Relaxed structures from a DFT study of an adlayer of NO on Si-terminated ZrSi2(021) (axes c < a < b)

They can include metastable forms and reference structures, such as a clean host or a free molecule. Learned potentials proposed many of the starting structures, and made any amorphous part.

A slab (NOSi36Zr18), relaxed in rev-vdW-DF2 with the first 30 atoms held:
56
Lattice="9.9472 0 0 -3.7619 9.2084 0 0 0 25" pbc="T T F"
Si 2.498 0.55 6
Si 4.559 3.619 6
Si 6.621 6.689 6
Si 7.399 1.712 6.352
Si -0.487 4.781 6.352
Si 1.575 7.851 6.352
Zr 9.669 0.187 7.045
Zr 1.783 3.256 7.045
Zr 3.845 6.326 7.045
Zr 4.782 1.242 7.301
Zr 6.844 4.311 7.301
Zr -1.041 7.381 7.301
Si -0.833 2.787 7.994
Si 1.229 5.856 7.994
Si 3.291 8.926 7.994
Si 2.007 0.879 8.345
Si 4.068 3.949 8.345
Si 6.13 7.018 8.345
Si 5.917 2.707 9.291
Si -1.969 5.777 9.291
Si 0.093 8.846 9.291
Si 8.756 0.8 9.642
Si 0.871 3.869 9.642
Si 2.932 6.939 9.642
Zr 3.141 2.345 10.335
Zr 5.202 5.414 10.335
Zr -2.683 8.484 10.335
Zr 6.14 0.33 10.591
Zr 8.202 3.4 10.591
Zr 0.316 6.469 10.591
Si 0.53 1.881 11.315
Si 2.574 4.932 11.302
Si 4.642 8.036 11.292
Si 5.433 3.025 11.619
Si -2.488 6.125 11.656
Si -0.446 9.197 11.677
Si 7.228 1.834 12.635
Si -0.648 4.909 12.581
Si 1.382 7.967 12.59
Si 4.25 6.087 12.84
Si 2.212 2.936 12.974
Si -3.592 9.104 12.979
Zr 4.535 1.428 13.656
Zr 6.588 4.43 13.66
Zr -1.311 7.524 13.669
Zr -0.379 2.511 13.867
Zr 1.668 5.599 13.865
Zr 3.691 8.636 13.875
Si 1.77 0.982 14.536
Si 5.783 6.957 14.642
N 4.883 3.346 14.798
Si -0.862 5.026 14.92
Si 1.157 8.134 14.919
Si 7.181 1.917 15.039
Si 4.147 4.991 15.067
O 6.201 3.291 15.611

A slab (NOSi36Zr18), relaxed in rev-vdW-DF2 with the first 30 atoms held:
56
Lattice="9.9472 0 0 -3.7619 9.2084 0 0 0 25" pbc="T T F"
Si 2.498 0.55 6
Si 4.559 3.619 6
Si 6.621 6.689 6
Si 7.399 1.712 6.352
Si -0.487 4.781 6.352
Si 1.575 7.851 6.352
Zr 9.669 0.187 7.045
Zr 1.783 3.256 7.045
Zr 3.845 6.326 7.045
Zr 4.782 1.242 7.301
Zr 6.844 4.311 7.301
Zr -1.041 7.381 7.301
Si -0.833 2.787 7.994
Si 1.229 5.856 7.994
Si 3.291 8.926 7.994
Si 2.007 0.879 8.345
Si 4.068 3.949 8.345
Si 6.13 7.018 8.345
Si 5.917 2.707 9.291
Si -1.969 5.777 9.291
Si 0.093 8.846 9.291
Si 8.756 0.8 9.642
Si 0.871 3.869 9.642
Si 2.932 6.939 9.642
Zr 3.141 2.345 10.335
Zr 5.202 5.414 10.335
Zr -2.683 8.484 10.335
Zr 6.14 0.33 10.591
Zr 8.202 3.4 10.591
Zr 0.316 6.469 10.591
Si 0.514 1.884 11.284
Si 2.572 4.951 11.28
Si 4.636 8.017 11.29
Si -0.413 9.178 11.646
Si 5.394 3.049 11.666
Si -2.466 6.12 11.654
Si 7.197 1.857 12.629
Si -0.645 4.872 12.602
Si 1.435 7.965 12.604
Si -3.534 9.078 12.949
Si 2.258 2.934 13.023
Si 4.306 6.027 13.037
Zr 4.532 1.359 13.625
Zr 6.624 4.48 13.622
Zr -1.242 7.524 13.605
Zr -0.415 2.417 13.935
Zr 1.655 5.568 13.903
Zr 3.82 8.767 14.056
Si 6.052 7.086 14.419
Si 1.851 0.974 14.504
Si 3.865 4.091 14.534
Si -0.88 4.993 14.94
Si 1.226 8.113 14.935
Si 6.784 2.165 15.101
N 8.32 1.257 15.375
O 4.599 9.198 15.959

A slab (NOSi36Zr18), relaxed in rev-vdW-DF2 with the first 30 atoms held:
56
Lattice="9.9472 0 0 -3.7619 9.2084 0 0 0 25" pbc="T T F"
Si 2.498 0.55 6
Si 4.559 3.619 6
Si 6.621 6.689 6
Si 7.399 1.712 6.352
Si -0.487 4.781 6.352
Si 1.575 7.851 6.352
Zr 9.669 0.187 7.045
Zr 1.783 3.256 7.045
Zr 3.845 6.326 7.045
Zr 4.782 1.242 7.301
Zr 6.844 4.311 7.301
Zr -1.041 7.381 7.301
Si -0.833 2.787 7.994
Si 1.229 5.856 7.994
Si 3.291 8.926 7.994
Si 2.007 0.879 8.345
Si 4.068 3.949 8.345
Si 6.13 7.018 8.345
Si 5.917 2.707 9.291
Si -1.969 5.777 9.291
Si 0.093 8.846 9.291
Si 8.756 0.8 9.642
Si 0.871 3.869 9.642
Si 2.932 6.939 9.642
Zr 3.141 2.345 10.335
Zr 5.202 5.414 10.335
Zr -2.683 8.484 10.335
Zr 6.14 0.33 10.591
Zr 8.202 3.4 10.591
Zr 0.316 6.469 10.591
Si 0.517 1.862 11.316
Si 2.564 4.949 11.271
Si 4.627 8.02 11.267
Si 5.388 3.071 11.646
Si -2.498 6.145 11.669
Si -0.422 9.184 11.682
Si 7.191 1.845 12.593
Si -0.692 4.925 12.604
Si 1.423 7.947 12.579
Si 2.275 2.997 12.976
Si 4.28 6.021 12.967
Si -3.599 9.074 12.974
Zr 4.511 1.389 13.682
Zr 6.585 4.482 13.656
Zr -1.271 7.594 13.721
Zr -0.455 2.526 13.889
Zr 1.633 5.556 13.854
Zr 3.714 8.66 13.856
Si 1.712 1.035 14.48
Si 3.879 4.13 14.538
Si 5.87 7.099 14.504
Si 7 1.982 14.939
Si -0.887 5.054 14.955
Si 1.299 8.013 15.077
N 3.802 0.034 15.259
O -1.423 8.912 15.548

A slab (NOSi36Zr18), relaxed in rev-vdW-DF2 with the first 30 atoms held:
56
Lattice="9.9472 0 0 -3.7619 9.2084 0 0 0 25" pbc="T T F"
Si 2.498 0.55 6
Si 4.559 3.619 6
Si 6.621 6.689 6
Si 7.399 1.712 6.352
Si -0.487 4.781 6.352
Si 1.575 7.851 6.352
Zr 9.669 0.187 7.045
Zr 1.783 3.256 7.045
Zr 3.845 6.326 7.045
Zr 4.782 1.242 7.301
Zr 6.844 4.311 7.301
Zr -1.041 7.381 7.301
Si -0.833 2.787 7.994
Si 1.229 5.856 7.994
Si 3.291 8.926 7.994
Si 2.007 0.879 8.345
Si 4.068 3.949 8.345
Si 6.13 7.018 8.345
Si 5.917 2.707 9.291
Si -1.969 5.777 9.291
Si 0.093 8.846 9.291
Si 8.756 0.8 9.642
Si 0.871 3.869 9.642
Si 2.932 6.939 9.642
Zr 3.141 2.345 10.335
Zr 5.202 5.414 10.335
Zr -2.683 8.484 10.335
Zr 6.14 0.33 10.591
Zr 8.202 3.4 10.591
Zr 0.316 6.469 10.591
Si 0.519 1.878 11.264
Si 2.574 4.959 11.285
Si 4.644 8.019 11.254
Si 5.397 3.057 11.655
Si -2.497 6.133 11.662
Si -0.414 9.199 11.662
Si 7.221 1.841 12.575
Si -0.689 4.855 12.583
Si 1.415 7.991 12.675
Si 2.25 2.952 12.997
Si 4.304 6.016 13.025
Si -3.538 9.088 12.974
Zr 6.584 4.478 13.631
Zr -1.266 7.555 13.636
Zr 4.525 1.433 13.652
Zr -0.403 2.468 13.845
Zr 3.812 8.687 13.818
Zr 1.578 5.558 13.926
Si 1.806 1.013 14.517
Si 3.858 4.095 14.506
Si 5.958 7.147 14.51
Si 6.997 1.982 14.915
Si -0.951 4.811 15.088
Si 1.532 8.331 15.123
N -0.288 6.452 15.217
O 1.06 6.738 15.79

A slab (N2O2Si36Zr18), relaxed in rev-vdW-DF2 with the first 30 atoms held:
58
Lattice="9.9472 0 0 -3.7619 9.2084 0 0 0 25" pbc="T T F"
Si 2.498 0.55 6
Si 4.559 3.619 6
Si 6.621 6.689 6
Si 7.399 1.712 6.352
Si -0.487 4.781 6.352
Si 1.575 7.851 6.352
Zr 9.669 0.187 7.045
Zr 1.783 3.256 7.045
Zr 3.845 6.326 7.045
Zr 4.782 1.242 7.301
Zr 6.844 4.311 7.301
Zr -1.041 7.381 7.301
Si -0.833 2.787 7.994
Si 1.229 5.856 7.994
Si 3.291 8.926 7.994
Si 2.007 0.879 8.345
Si 4.068 3.949 8.345
Si 6.13 7.018 8.345
Si 5.917 2.707 9.291
Si -1.969 5.777 9.291
Si 0.093 8.846 9.291
Si 8.756 0.8 9.642
Si 0.871 3.869 9.642
Si 2.932 6.939 9.642
Zr 3.141 2.345 10.335
Zr 5.202 5.414 10.335
Zr -2.683 8.484 10.335
Zr 6.14 0.33 10.591
Zr 8.202 3.4 10.591
Zr 0.316 6.469 10.591
Si 0.517 1.873 11.288
Si 2.595 4.966 11.308
Si 4.647 8.028 11.347
Si 5.399 3.044 11.644
Si -2.486 6.128 11.633
Si -0.394 9.126 11.593
Si 7.214 1.842 12.599
Si -0.632 4.91 12.618
Si 1.425 7.952 12.626
Si 2.212 2.989 12.874
Si 4.293 6.079 13.002
Si -3.596 9.108 12.998
Zr 4.427 1.31 13.634
Zr 6.575 4.524 13.612
Zr -1.315 7.506 13.641
Zr -0.376 2.523 13.832
Zr 1.706 5.54 13.905
Zr 3.693 8.777 13.922
Si 5.895 7.203 14.527
N 2.757 0.167 14.803
N 5.3 3.127 14.985
Si 3.603 3.637 15.019
Si -0.866 5.054 15.03
Si 1.313 8.028 15.019
Si 1.949 1.758 15.054
Si 6.772 2.133 15.154
O 7.915 3.563 15.214
O 4.076 0.174 15.6

A slab (N2O2Si36Zr18), relaxed in rev-vdW-DF2 with the first 30 atoms held:
58
Lattice="9.9472 0 0 -3.7619 9.2084 0 0 0 25" pbc="T T F"
Si 2.498 0.55 6
Si 4.559 3.619 6
Si 6.621 6.689 6
Si 7.399 1.712 6.352
Si -0.487 4.781 6.352
Si 1.575 7.851 6.352
Zr 9.669 0.187 7.045
Zr 1.783 3.256 7.045
Zr 3.845 6.326 7.045
Zr 4.782 1.242 7.301
Zr 6.844 4.311 7.301
Zr -1.041 7.381 7.301
Si -0.833 2.787 7.994
Si 1.229 5.856 7.994
Si 3.291 8.926 7.994
Si 2.007 0.879 8.345
Si 4.068 3.949 8.345
Si 6.13 7.018 8.345
Si 5.917 2.707 9.291
Si -1.969 5.777 9.291
Si 0.093 8.846 9.291
Si 8.756 0.8 9.642
Si 0.871 3.869 9.642
Si 2.932 6.939 9.642
Zr 3.141 2.345 10.335
Zr 5.202 5.414 10.335
Zr -2.683 8.484 10.335
Zr 6.14 0.33 10.591
Zr 8.202 3.4 10.591
Zr 0.316 6.469 10.591
Si 0.535 1.885 11.328
Si 2.581 4.931 11.328
Si 4.628 8.027 11.291
Si 5.422 3.05 11.631
Si -2.469 6.113 11.642
Si -0.411 9.174 11.631
Si 7.212 1.86 12.636
Si -0.616 4.868 12.565
Si 1.367 7.967 12.636
Si 2.201 2.976 12.921
Si 4.258 6.09 12.865
Si -3.665 9.102 12.865
Zr 4.483 1.443 13.674
Zr 6.597 4.493 13.695
Zr -1.303 7.542 13.696
Zr -0.389 2.474 13.864
Zr 1.686 5.564 13.864
Zr 3.678 8.665 13.864
Si 5.893 7.176 14.687
N 2.859 0.331 14.79
N 4.9 3.367 14.791
Si -0.83 5.012 14.916
Si 7.15 1.935 15.023
Si 1.274 7.997 15.024
Si 1.062 0.357 15.107
Si 4.195 5.021 15.106
O 6.21 3.314 15.629
O -0.356 8.345 15.629

A slab (N2O2Si36Zr18), relaxed in rev-vdW-DF2 with the first 30 atoms held:
58
Lattice="9.9472 0 0 -3.7619 9.2084 0 0 0 25" pbc="T T F"
Si 2.498 0.55 6
Si 4.559 3.619 6
Si 6.621 6.689 6
Si 7.399 1.712 6.352
Si -0.487 4.781 6.352
Si 1.575 7.851 6.352
Zr 9.669 0.187 7.045
Zr 1.783 3.256 7.045
Zr 3.845 6.326 7.045
Zr 4.782 1.242 7.301
Zr 6.844 4.311 7.301
Zr -1.041 7.381 7.301
Si -0.833 2.787 7.994
Si 1.229 5.856 7.994
Si 3.291 8.926 7.994
Si 2.007 0.879 8.345
Si 4.068 3.949 8.345
Si 6.13 7.018 8.345
Si 5.917 2.707 9.291
Si -1.969 5.777 9.291
Si 0.093 8.846 9.291
Si 8.756 0.8 9.642
Si 0.871 3.869 9.642
Si 2.932 6.939 9.642
Zr 3.141 2.345 10.335
Zr 5.202 5.414 10.335
Zr -2.683 8.484 10.335
Zr 6.14 0.33 10.591
Zr 8.202 3.4 10.591
Zr 0.316 6.469 10.591
Si 0.522 1.867 11.294
Si 2.578 4.956 11.292
Si 4.651 8.019 11.342
Si -0.373 9.147 11.617
Si 5.396 3.045 11.664
Si -2.483 6.124 11.659
Si 7.226 1.865 12.595
Si -0.671 4.879 12.594
Si 1.452 7.962 12.644
Si 2.197 2.995 12.856
Si -3.583 9.076 12.912
Si 4.271 6.075 13.014
Zr 6.581 4.494 13.643
Zr -1.273 7.56 13.628
Zr 4.522 1.314 13.674
Zr -0.399 2.454 13.908
Zr 1.621 5.55 13.888
Zr 3.839 8.812 14.075
Si 5.991 7.069 14.453
Si 3.705 3.858 14.653
N 2.82 0.254 14.806
Si -0.92 5.023 14.926
Si 1.357 8.013 15.046
Si 2.101 1.896 15.098
Si 6.835 2.201 15.055
N 8.373 1.309 15.392
O 4.147 0.177 15.618
O 8.381 0.047 15.98

A slab (N2O2Si36Zr18), relaxed in rev-vdW-DF2 with the first 30 atoms held:
58
Lattice="9.9472 0 0 -3.7619 9.2084 0 0 0 25" pbc="T T F"
Si 2.498 0.55 6
Si 4.559 3.619 6
Si 6.621 6.689 6
Si 7.399 1.712 6.352
Si -0.487 4.781 6.352
Si 1.575 7.851 6.352
Zr 9.669 0.187 7.045
Zr 1.783 3.256 7.045
Zr 3.845 6.326 7.045
Zr 4.782 1.242 7.301
Zr 6.844 4.311 7.301
Zr -1.041 7.381 7.301
Si -0.833 2.787 7.994
Si 1.229 5.856 7.994
Si 3.291 8.926 7.994
Si 2.007 0.879 8.345
Si 4.068 3.949 8.345
Si 6.13 7.018 8.345
Si 5.917 2.707 9.291
Si -1.969 5.777 9.291
Si 0.093 8.846 9.291
Si 8.756 0.8 9.642
Si 0.871 3.869 9.642
Si 2.932 6.939 9.642
Zr 3.141 2.345 10.335
Zr 5.202 5.414 10.335
Zr -2.683 8.484 10.335
Zr 6.14 0.33 10.591
Zr 8.202 3.4 10.591
Zr 0.316 6.469 10.591
Si 0.521 1.888 11.294
Si 2.581 4.96 11.262
Si 4.628 8.017 11.295
Si -0.373 9.15 11.615
Si 5.39 3.075 11.654
Si -2.474 6.136 11.651
Si 7.166 1.86 12.612
Si -0.662 4.882 12.586
Si 1.435 7.932 12.659
Si -3.586 9.061 12.935
Si 2.262 2.906 13.02
Si 4.31 6.037 13.025
Zr 4.537 1.339 13.618
Zr 6.624 4.504 13.633
Zr -1.229 7.57 13.665
Zr -0.49 2.446 13.926
Zr 1.657 5.499 13.871
Zr 3.804 8.768 14.037
Si 3.892 4.109 14.52
Si 6.026 7.104 14.452
Si 1.61 1.079 14.643
N 3.15 0.334 14.936
Si -0.878 5.033 14.928
Si 6.758 2.18 15.076
Si 1.315 7.927 15.076
N 8.287 1.286 15.384
O -0.377 8.285 15.671
O 8.331 0.022 15.958

A slab (N3O3Si36Zr18), relaxed in rev-vdW-DF2 with the first 30 atoms held:
60
Lattice="9.9472 0 0 -3.7619 9.2084 0 0 0 25" pbc="T T F"
Si 2.498 0.55 6
Si 4.559 3.619 6
Si 6.621 6.689 6
Si 7.399 1.712 6.352
Si -0.487 4.781 6.352
Si 1.575 7.851 6.352
Zr 9.669 0.187 7.045
Zr 1.783 3.256 7.045
Zr 3.845 6.326 7.045
Zr 4.782 1.242 7.301
Zr 6.844 4.311 7.301
Zr -1.041 7.381 7.301
Si -0.833 2.787 7.994
Si 1.229 5.856 7.994
Si 3.291 8.926 7.994
Si 2.007 0.879 8.345
Si 4.068 3.949 8.345
Si 6.13 7.018 8.345
Si 5.917 2.707 9.291
Si -1.969 5.777 9.291
Si 0.093 8.846 9.291
Si 8.756 0.8 9.642
Si 0.871 3.869 9.642
Si 2.932 6.939 9.642
Zr 3.141 2.345 10.335
Zr 5.202 5.414 10.335
Zr -2.683 8.484 10.335
Zr 6.14 0.33 10.591
Zr 8.202 3.4 10.591
Zr 0.316 6.469 10.591
Si 0.521 1.875 11.306
Si 2.592 4.988 11.305
Si 4.647 8.005 11.312
Si 5.402 3.055 11.638
Si -2.425 6.112 11.631
Si -0.411 9.164 11.657
Si 7.212 1.82 12.578
Si -0.633 4.877 12.647
Si 1.431 7.978 12.613
Si -3.596 9.107 12.884
Si 2.26 3.043 12.991
Si 4.291 6.013 12.976
Zr 4.555 1.412 13.585
Zr 6.629 4.465 13.58
Zr -1.286 7.489 13.79
Zr 1.675 5.617 13.908
Zr -0.481 2.374 13.961
Zr 3.8 8.692 13.951
Si 1.948 0.956 14.384
Si 3.867 4.096 14.539
N 6.953 6.258 14.843
Si 6.763 2.125 15.018
Si -0.727 4.892 15.044
Si 1.22 8.199 14.954
Si 5.909 7.628 15.245
N 8.196 1.107 15.378
N -1.798 8.857 15.558
O -1.75 6.191 15.664
O -0.611 1.67 15.94
O -3.052 8.561 16.223

A slab (N3O3Si36Zr18), relaxed in rev-vdW-DF2 with the first 30 atoms held:
60
Lattice="9.9472 0 0 -3.7619 9.2084 0 0 0 25" pbc="T T F"
Si 2.498 0.55 6
Si 4.559 3.619 6
Si 6.621 6.689 6
Si 7.399 1.712 6.352
Si -0.487 4.781 6.352
Si 1.575 7.851 6.352
Zr 9.669 0.187 7.045
Zr 1.783 3.256 7.045
Zr 3.845 6.326 7.045
Zr 4.782 1.242 7.301
Zr 6.844 4.311 7.301
Zr -1.041 7.381 7.301
Si -0.833 2.787 7.994
Si 1.229 5.856 7.994
Si 3.291 8.926 7.994
Si 2.007 0.879 8.345
Si 4.068 3.949 8.345
Si 6.13 7.018 8.345
Si 5.917 2.707 9.291
Si -1.969 5.777 9.291
Si 0.093 8.846 9.291
Si 8.756 0.8 9.642
Si 0.871 3.869 9.642
Si 2.932 6.939 9.642
Zr 3.141 2.345 10.335
Zr 5.202 5.414 10.335
Zr -2.683 8.484 10.335
Zr 6.14 0.33 10.591
Zr 8.202 3.4 10.591
Zr 0.316 6.469 10.591
Si 0.511 1.887 11.27
Si 2.572 4.956 11.27
Si 4.634 8.026 11.27
Si 5.406 3.021 11.604
Si -2.48 6.09 11.604
Si -0.418 9.159 11.604
Si 7.227 1.86 12.619
Si -0.658 4.93 12.619
Si 1.404 7.999 12.619
Si 2.276 3.001 13.019
Si 4.338 6.071 13.019
Si -3.548 9.14 13.018
Zr 4.518 1.327 13.661
Zr 6.58 4.397 13.662
Zr -1.306 7.466 13.662
Zr -0.396 2.547 13.825
Zr 1.665 5.617 13.824
Zr 3.727 8.686 13.825
N 2.939 0.078 14.765
Si 1.617 1.228 14.791
N 5 3.147 14.764
Si 3.679 4.298 14.791
N 7.062 6.217 14.765
Si 5.741 7.368 14.791
Si 7.193 1.88 15.048
Si -0.693 4.949 15.048
Si 1.369 8.019 15.049
O 4.177 0.201 15.655
O 6.238 3.27 15.655
O -1.646 6.339 15.656

A slab (N3O3Si36Zr18), relaxed in rev-vdW-DF2 with the first 30 atoms held:
60
Lattice="9.9472 0 0 -3.7619 9.2084 0 0 0 25" pbc="T T F"
Si 2.498 0.55 6
Si 4.559 3.619 6
Si 6.621 6.689 6
Si 7.399 1.712 6.352
Si -0.487 4.781 6.352
Si 1.575 7.851 6.352
Zr 9.669 0.187 7.045
Zr 1.783 3.256 7.045
Zr 3.845 6.326 7.045
Zr 4.782 1.242 7.301
Zr 6.844 4.311 7.301
Zr -1.041 7.381 7.301
Si -0.833 2.787 7.994
Si 1.229 5.856 7.994
Si 3.291 8.926 7.994
Si 2.007 0.879 8.345
Si 4.068 3.949 8.345
Si 6.13 7.018 8.345
Si 5.917 2.707 9.291
Si -1.969 5.777 9.291
Si 0.093 8.846 9.291
Si 8.756 0.8 9.642
Si 0.871 3.869 9.642
Si 2.932 6.939 9.642
Zr 3.141 2.345 10.335
Zr 5.202 5.414 10.335
Zr -2.683 8.484 10.335
Zr 6.14 0.33 10.591
Zr 8.202 3.4 10.591
Zr 0.316 6.469 10.591
Si 0.52 1.891 11.306
Si 2.569 4.943 11.305
Si 4.641 8.019 11.302
Si 5.454 3.067 11.613
Si -2.434 6.089 11.646
Si -0.414 9.137 11.612
Si 7.186 1.845 12.676
Si -0.593 4.853 12.656
Si 1.372 7.997 12.678
Si 2.2 2.977 13.016
Si 4.345 6.04 12.962
Si -3.585 9.043 12.961
Zr 4.454 1.461 13.447
Zr 6.594 4.455 13.66
Zr -1.268 7.559 13.66
Zr 3.755 8.616 13.979
Zr -0.521 2.32 14.223
Zr 1.783 5.745 14.223
Si 1.878 0.957 14.473
Si 3.951 4.038 14.469
Si 5.979 7.122 14.524
Si -0.852 5.029 14.978
Si 6.516 2.193 15.267
Si 0.795 8.482 15.271
N 7.919 1.077 15.37
N 2.36 7.609 15.368
N 5.023 1.08 15.647
O 3.842 1.872 15.563
O 9.061 1.531 16.084
O 2.387 6.379 16.081

A slab (N3O3Si36Zr18), relaxed in rev-vdW-DF2 with the first 30 atoms held:
60
Lattice="9.9472 0 0 -3.7619 9.2084 0 0 0 25" pbc="T T F"
Si 2.498 0.55 6
Si 4.559 3.619 6
Si 6.621 6.689 6
Si 7.399 1.712 6.352
Si -0.487 4.781 6.352
Si 1.575 7.851 6.352
Zr 9.669 0.187 7.045
Zr 1.783 3.256 7.045
Zr 3.845 6.326 7.045
Zr 4.782 1.242 7.301
Zr 6.844 4.311 7.301
Zr -1.041 7.381 7.301
Si -0.833 2.787 7.994
Si 1.229 5.856 7.994
Si 3.291 8.926 7.994
Si 2.007 0.879 8.345
Si 4.068 3.949 8.345
Si 6.13 7.018 8.345
Si 5.917 2.707 9.291
Si -1.969 5.777 9.291
Si 0.093 8.846 9.291
Si 8.756 0.8 9.642
Si 0.871 3.869 9.642
Si 2.932 6.939 9.642
Zr 3.141 2.345 10.335
Zr 5.202 5.414 10.335
Zr -2.683 8.484 10.335
Zr 6.14 0.33 10.591
Zr 8.202 3.4 10.591
Zr 0.316 6.469 10.591
Si 0.501 1.868 11.265
Si 4.638 8.034 11.255
Si 2.585 4.936 11.361
Si 5.441 3.036 11.626
Si -0.369 9.174 11.607
Si -2.493 6.149 11.663
Si 7.238 1.822 12.645
Si -0.722 4.895 12.592
Si 1.412 7.936 12.628
Si 2.2 2.865 12.903
Si -3.639 9.105 12.869
Si 4.307 6.046 13.017
Zr 4.571 1.401 13.645
Zr 6.614 4.466 13.662
Zr -1.207 7.618 13.669
Zr -0.345 2.509 13.908
Zr 3.741 8.617 13.863
Zr 1.507 5.463 13.987
Si 3.748 4.076 14.318
Si 6.093 7.415 14.681
N 2.91 0.377 14.763
Si 7.115 1.858 15.049
N 5.201 3.478 15.024
Si 1.348 8.033 15.034
Si 1.138 0.458 15.103
Si -1.097 5.161 15.066
N 0.333 4.07 15.344
O 5.417 2.161 15.649
O -0.276 8.398 15.631
O 1.512 4.531 15.921

A slab (N4O4Si36Zr18), relaxed in rev-vdW-DF2 with the first 30 atoms held:
62
Lattice="9.9472 0 0 -3.7619 9.2084 0 0 0 25" pbc="T T F"
Si 2.498 0.55 6
Si 4.559 3.619 6
Si 6.621 6.689 6
Si 7.399 1.712 6.352
Si -0.487 4.781 6.352
Si 1.575 7.851 6.352
Zr 9.669 0.187 7.045
Zr 1.783 3.256 7.045
Zr 3.845 6.326 7.045
Zr 4.782 1.242 7.301
Zr 6.844 4.311 7.301
Zr -1.041 7.381 7.301
Si -0.833 2.787 7.994
Si 1.229 5.856 7.994
Si 3.291 8.926 7.994
Si 2.007 0.879 8.345
Si 4.068 3.949 8.345
Si 6.13 7.018 8.345
Si 5.917 2.707 9.291
Si -1.969 5.777 9.291
Si 0.093 8.846 9.291
Si 8.756 0.8 9.642
Si 0.871 3.869 9.642
Si 2.932 6.939 9.642
Zr 3.141 2.345 10.335
Zr 5.202 5.414 10.335
Zr -2.683 8.484 10.335
Zr 6.14 0.33 10.591
Zr 8.202 3.4 10.591
Zr 0.316 6.469 10.591
Si 0.516 1.888 11.337
Si 2.582 4.945 11.281
Si 4.651 8.03 11.407
Si 5.407 3.033 11.616
Si -2.447 6.095 11.612
Si -0.383 9.132 11.602
Si 7.193 1.873 12.587
Si 1.453 7.977 12.649
Si -0.625 4.889 12.658
Si 2.239 2.994 12.892
Si -3.571 9.125 12.944
Si 4.313 6.016 12.953
Zr 4.485 1.333 13.637
Zr 6.586 4.463 13.635
Zr -1.309 7.483 13.655
Zr 1.755 5.55 13.886
Zr -0.502 2.479 13.965
Zr 3.821 8.949 14.184
Si 5.777 7.21 14.552
N 2.777 0.185 14.756
N 7.091 6.14 14.924
N 5.317 3.136 15.005
Si 1.35 8.04 15.048
Si 1.976 1.765 15.075
Si 3.582 3.652 15.088
Si -0.671 4.979 15.078
N 7.807 1.63 15.338
O 4.066 0.172 15.581
O -1.607 6.409 15.672
O 8.387 0.471 15.962
Si 6.27 2.147 16.088
O 5.887 1.833 17.536

A slab (N4O4Si36Zr18), relaxed in rev-vdW-DF2 with the first 30 atoms held:
62
Lattice="9.9472 0 0 -3.7619 9.2084 0 0 0 25" pbc="T T F"
Si 2.498 0.55 6
Si 4.559 3.619 6
Si 6.621 6.689 6
Si 7.399 1.712 6.352
Si -0.487 4.781 6.352
Si 1.575 7.851 6.352
Zr 9.669 0.187 7.045
Zr 1.783 3.256 7.045
Zr 3.845 6.326 7.045
Zr 4.782 1.242 7.301
Zr 6.844 4.311 7.301
Zr -1.041 7.381 7.301
Si -0.833 2.787 7.994
Si 1.229 5.856 7.994
Si 3.291 8.926 7.994
Si 2.007 0.879 8.345
Si 4.068 3.949 8.345
Si 6.13 7.018 8.345
Si 5.917 2.707 9.291
Si -1.969 5.777 9.291
Si 0.093 8.846 9.291
Si 8.756 0.8 9.642
Si 0.871 3.869 9.642
Si 2.932 6.939 9.642
Zr 3.141 2.345 10.335
Zr 5.202 5.414 10.335
Zr -2.683 8.484 10.335
Zr 6.14 0.33 10.591
Zr 8.202 3.4 10.591
Zr 0.316 6.469 10.591
Si 0.506 1.914 11.291
Si 2.576 4.958 11.272
Si 4.639 8.008 11.301
Si 5.445 3.041 11.62
Si -0.406 9.187 11.604
Si -2.449 6.06 11.654
Si 7.191 1.814 12.544
Si 1.374 8.002 12.607
Si -0.647 4.892 12.731
Si -3.571 9.155 12.829
Si 2.116 3.018 12.887
Si 4.377 6.141 13.029
Zr -1.28 7.524 13.614
Zr 4.494 1.439 13.747
Zr 3.668 8.759 13.803
Zr 6.599 4.275 13.881
Zr 1.775 5.635 13.855
Zr -0.505 2.364 13.979
Si 5.942 7.488 14.47
N 4.98 3.276 14.714
N 2.792 0.219 14.757
Si 3.35 3.724 15.028
N 6.967 6.191 14.985
Si 1.363 8.101 15.023
Si 1.914 1.76 15.057
Si -0.496 5.265 15.096
N 8.581 0.711 15.338
O 7.74 2.995 15.299
O 4.059 0.19 15.614
O -1.625 6.509 15.658
O 5.08 8.493 15.65
Si 7.27 1.612 16.216

A slab (N4O4Si36Zr18), relaxed in rev-vdW-DF2 with the first 30 atoms held:
62
Lattice="9.9472 0 0 -3.7619 9.2084 0 0 0 25" pbc="T T F"
Si 2.498 0.55 6
Si 4.559 3.619 6
Si 6.621 6.689 6
Si 7.399 1.712 6.352
Si -0.487 4.781 6.352
Si 1.575 7.851 6.352
Zr 9.669 0.187 7.045
Zr 1.783 3.256 7.045
Zr 3.845 6.326 7.045
Zr 4.782 1.242 7.301
Zr 6.844 4.311 7.301
Zr -1.041 7.381 7.301
Si -0.833 2.787 7.994
Si 1.229 5.856 7.994
Si 3.291 8.926 7.994
Si 2.007 0.879 8.345
Si 4.068 3.949 8.345
Si 6.13 7.018 8.345
Si 5.917 2.707 9.291
Si -1.969 5.777 9.291
Si 0.093 8.846 9.291
Si 8.756 0.8 9.642
Si 0.871 3.869 9.642
Si 2.932 6.939 9.642
Zr 3.141 2.345 10.335
Zr 5.202 5.414 10.335
Zr -2.683 8.484 10.335
Zr 6.14 0.33 10.591
Zr 8.202 3.4 10.591
Zr 0.316 6.469 10.591
Si 2.57 4.953 11.317
Si 4.635 8.05 11.333
Si 0.534 1.852 11.42
Si 5.405 3.034 11.557
Si -2.369 6.1 11.596
Si -0.353 9.144 11.733
Si 7.15 1.885 12.602
Si -0.649 4.754 12.634
Si 1.439 8.001 12.782
Si 2.273 3.022 12.926
Si 4.25 6.141 12.855
Si -3.585 8.983 12.953
Zr 6.549 4.53 13.406
Zr 4.563 1.64 13.681
Zr -1.26 7.326 13.752
Zr 1.553 5.532 13.989
Zr 3.755 8.837 14.039
Zr -0.495 2.304 14.082
Si 2.057 0.842 14.459
Si 4.118 4.345 14.739
N 7.141 6.225 15.028
Si 5.398 6.515 15.061
N -0.134 5.801 15.2
O 3.451 0.222 15.341
N 7.948 1.302 15.284
O 0.982 1.635 15.378
Si 7 2.733 15.466
Si -1.635 5.021 15.461
O 4.141 2.742 15.683
Si 5.095 0.134 15.947
N 5.363 1.982 15.851
O 7.812 3.84 16.545
